Relaxed structures from a DFT study of ring-C5 adsorbed on Rh(211)

They can include metastable forms and reference structures, such as a clean host or a free molecule. Learned potentials proposed many of the starting structures, and made any amorphous part.

A slab (C5Rh72), relaxed in rev-vdW-DF2 with the first 36 atoms held:
77
Lattice="10.4379 0 0 -2.0876 10.227 0 0 0 22.5" pbc="T T F"
Rh 9.394 0.852 6
Rh 7.307 2.557 6
Rh 5.219 4.261 6
Rh 3.131 5.966 6
Rh 1.044 7.67 6
Rh -1.044 9.375 6
Rh 3.479 0 6.778
Rh 1.392 1.704 6.778
Rh -0.696 3.409 6.778
Rh 7.654 5.114 6.778
Rh 5.567 6.818 6.778
Rh 3.479 8.523 6.778
Rh 5.915 0.852 7.556
Rh 3.827 2.557 7.556
Rh 1.74 4.261 7.556
Rh -0.348 5.966 7.556
Rh 8.002 7.67 7.556
Rh 5.915 9.375 7.556
Rh 0 0 8.334
Rh 8.35 1.704 8.334
Rh 6.263 3.409 8.334
Rh 4.175 5.114 8.334
Rh 2.088 6.818 8.334
Rh 0 8.523 8.334
Rh 2.436 0.852 9.112
Rh 0.348 2.557 9.112
Rh 8.698 4.261 9.112
Rh 6.611 5.966 9.112
Rh 4.523 7.67 9.112
Rh 2.436 9.375 9.112
Rh 6.959 0 9.89
Rh 4.871 1.704 9.89
Rh 2.783 3.409 9.89
Rh 0.696 5.114 9.89
Rh -1.392 6.818 9.89
Rh 6.959 8.523 9.89
Rh 9.385 0.841 10.634
Rh 7.297 2.545 10.634
Rh 5.203 4.247 10.64
Rh 3.125 5.961 10.645
Rh 1.041 7.663 10.645
Rh -1.054 9.356 10.64
Rh 1.372 1.689 11.415
Rh 9.734 3.399 11.405
Rh 7.643 5.091 11.415
Rh 5.549 6.787 11.399
Rh 3.466 8.506 11.401
Rh 1.365 10.204 11.399
Rh 5.894 0.866 12.186
Rh 3.829 2.542 12.195
Rh 1.732 4.254 12.19
Rh -0.354 5.957 12.19
Rh 7.988 7.669 12.195
Rh 5.932 9.357 12.186
Rh 6.222 3.449 12.95
Rh -2.041 10.195 12.95
Rh 8.348 1.702 12.986
Rh 4.162 5.094 13.037
Rh 2.076 6.804 13.035
Rh -0.016 8.506 13.037
Rh 2.472 0.843 13.711
Rh 6.595 6 13.711
Rh 4.521 7.592 13.682
Rh 2.36 9.357 13.682
Rh 0.387 2.486 13.834
Rh 8.621 4.286 13.834
Rh 2.776 3.365 14.433
Rh 0.661 5.071 14.425
Rh 9.004 6.802 14.433
Rh 4.678 9.991 14.419
Rh 5.067 1.834 14.575
Rh 7.045 8.741 14.575
C 9.294 1.686 14.882
C 8.143 2.627 14.882
C 8.83 0.371 15.394
C 6.947 1.91 15.394
C 7.511 0.679 15.913

A slab (C5Rh72), relaxed in rev-vdW-DF2 with the first 36 atoms held:
77
Lattice="10.4379 0 0 -2.0876 10.227 0 0 0 22.5" pbc="T T F"
Rh 9.394 0.852 6
Rh 7.307 2.557 6
Rh 5.219 4.261 6
Rh 3.131 5.966 6
Rh 1.044 7.67 6
Rh -1.044 9.375 6
Rh 3.479 0 6.778
Rh 1.392 1.704 6.778
Rh -0.696 3.409 6.778
Rh 7.654 5.114 6.778
Rh 5.567 6.818 6.778
Rh 3.479 8.523 6.778
Rh 5.915 0.852 7.556
Rh 3.827 2.557 7.556
Rh 1.74 4.261 7.556
Rh -0.348 5.966 7.556
Rh 8.002 7.67 7.556
Rh 5.915 9.375 7.556
Rh 0 0 8.334
Rh 8.35 1.704 8.334
Rh 6.263 3.409 8.334
Rh 4.175 5.114 8.334
Rh 2.088 6.818 8.334
Rh 0 8.523 8.334
Rh 2.436 0.852 9.112
Rh 0.348 2.557 9.112
Rh 8.698 4.261 9.112
Rh 6.611 5.966 9.112
Rh 4.523 7.67 9.112
Rh 2.436 9.375 9.112
Rh 6.959 0 9.89
Rh 4.871 1.704 9.89
Rh 2.783 3.409 9.89
Rh 0.696 5.114 9.89
Rh -1.392 6.818 9.89
Rh 6.959 8.523 9.89
Rh 9.378 0.848 10.649
Rh 7.306 2.54 10.648
Rh 5.208 4.246 10.65
Rh 3.131 5.966 10.644
Rh 1.044 7.669 10.644
Rh -1.056 9.362 10.65
Rh 1.375 1.686 11.416
Rh 9.736 3.402 11.405
Rh 7.64 5.093 11.416
Rh 5.553 6.795 11.401
Rh 3.465 8.505 11.4
Rh 1.372 10.208 11.401
Rh 5.887 0.838 12.162
Rh 3.83 2.558 12.195
Rh 1.734 4.261 12.184
Rh -0.347 5.96 12.184
Rh 8.003 7.673 12.195
Rh 5.907 9.344 12.162
Rh 8.28 1.618 13.042
Rh 6.226 3.428 12.964
Rh 4.172 5.127 13.042
Rh 2.077 6.804 13.043
Rh 0.014 8.522 13.042
Rh -2.062 10.194 12.964
Rh 2.475 0.843 13.707
Rh 6.594 6.003 13.707
Rh 4.514 7.645 13.69
Rh 2.413 9.361 13.69
Rh 0.406 2.516 13.819
Rh 8.647 4.31 13.819
Rh 2.778 3.365 14.429
Rh 0.673 5.085 14.425
Rh 9.004 6.803 14.429
Rh 4.967 1.705 14.502
Rh 6.941 8.616 14.502
C 8.82 0.364 14.932
C 9.345 1.744 14.89
C 6.944 1.896 14.932
C 8.191 2.686 14.89
C 7.382 0.518 15.108
Rh 4.148 9.341 15.517

A slab (C5Rh72), relaxed in rev-vdW-DF2 with the first 36 atoms held:
77
Lattice="10.4379 0 0 -2.0876 10.227 0 0 0 22.5" pbc="T T F"
Rh 9.394 0.852 6
Rh 7.307 2.557 6
Rh 5.219 4.261 6
Rh 3.131 5.966 6
Rh 1.044 7.67 6
Rh -1.044 9.375 6
Rh 3.479 0 6.778
Rh 1.392 1.704 6.778
Rh -0.696 3.409 6.778
Rh 7.654 5.114 6.778
Rh 5.567 6.818 6.778
Rh 3.479 8.523 6.778
Rh 5.915 0.852 7.556
Rh 3.827 2.557 7.556
Rh 1.74 4.261 7.556
Rh -0.348 5.966 7.556
Rh 8.002 7.67 7.556
Rh 5.915 9.375 7.556
Rh 0 0 8.334
Rh 8.35 1.704 8.334
Rh 6.263 3.409 8.334
Rh 4.175 5.114 8.334
Rh 2.088 6.818 8.334
Rh 0 8.523 8.334
Rh 2.436 0.852 9.112
Rh 0.348 2.557 9.112
Rh 8.698 4.261 9.112
Rh 6.611 5.966 9.112
Rh 4.523 7.67 9.112
Rh 2.436 9.375 9.112
Rh 6.959 0 9.89
Rh 4.871 1.704 9.89
Rh 2.783 3.409 9.89
Rh 0.696 5.114 9.89
Rh -1.392 6.818 9.89
Rh 6.959 8.523 9.89
Rh 9.399 0.859 10.644
Rh 5.209 4.241 10.649
Rh 3.117 5.948 10.628
Rh 1.026 7.656 10.649
Rh 7.3 2.55 10.656
Rh -1.049 9.367 10.656
Rh 1.379 1.681 11.418
Rh 9.722 3.392 11.418
Rh 7.623 5.098 11.444
Rh 5.565 6.782 11.376
Rh 3.444 8.513 11.376
Rh 1.382 10.193 11.444
Rh 5.938 9.403 12.143
Rh 5.904 0.825 12.201
Rh 3.822 2.527 12.184
Rh 1.731 4.251 12.176
Rh -0.376 5.955 12.184
Rh 7.978 7.654 12.201
Rh 0.01 0.008 13.036
Rh 8.357 1.716 13.036
Rh 6.242 3.38 13.025
Rh 4.177 5.119 12.999
Rh 2.092 6.821 12.999
Rh -0.025 8.497 13.025
Rh 4.629 7.8 13.589
Rh 2.432 0.802 13.723
Rh 0.352 2.562 13.73
Rh 8.65 4.248 13.723
Rh 6.51 5.907 14.001
Rh 2.398 9.264 14.001
Rh 6.977 0.02 14.441
Rh 4.827 1.631 14.432
Rh 8.983 6.76 14.432
Rh 6.975 8.545 14.441
Rh 2.815 3.397 14.466
Rh 0.678 5.142 14.466
C 3.503 5.236 14.975
C 2.342 6.184 14.975
C 4.751 6.019 15.161
C 2.86 7.563 15.16
C 4.268 7.357 15.447
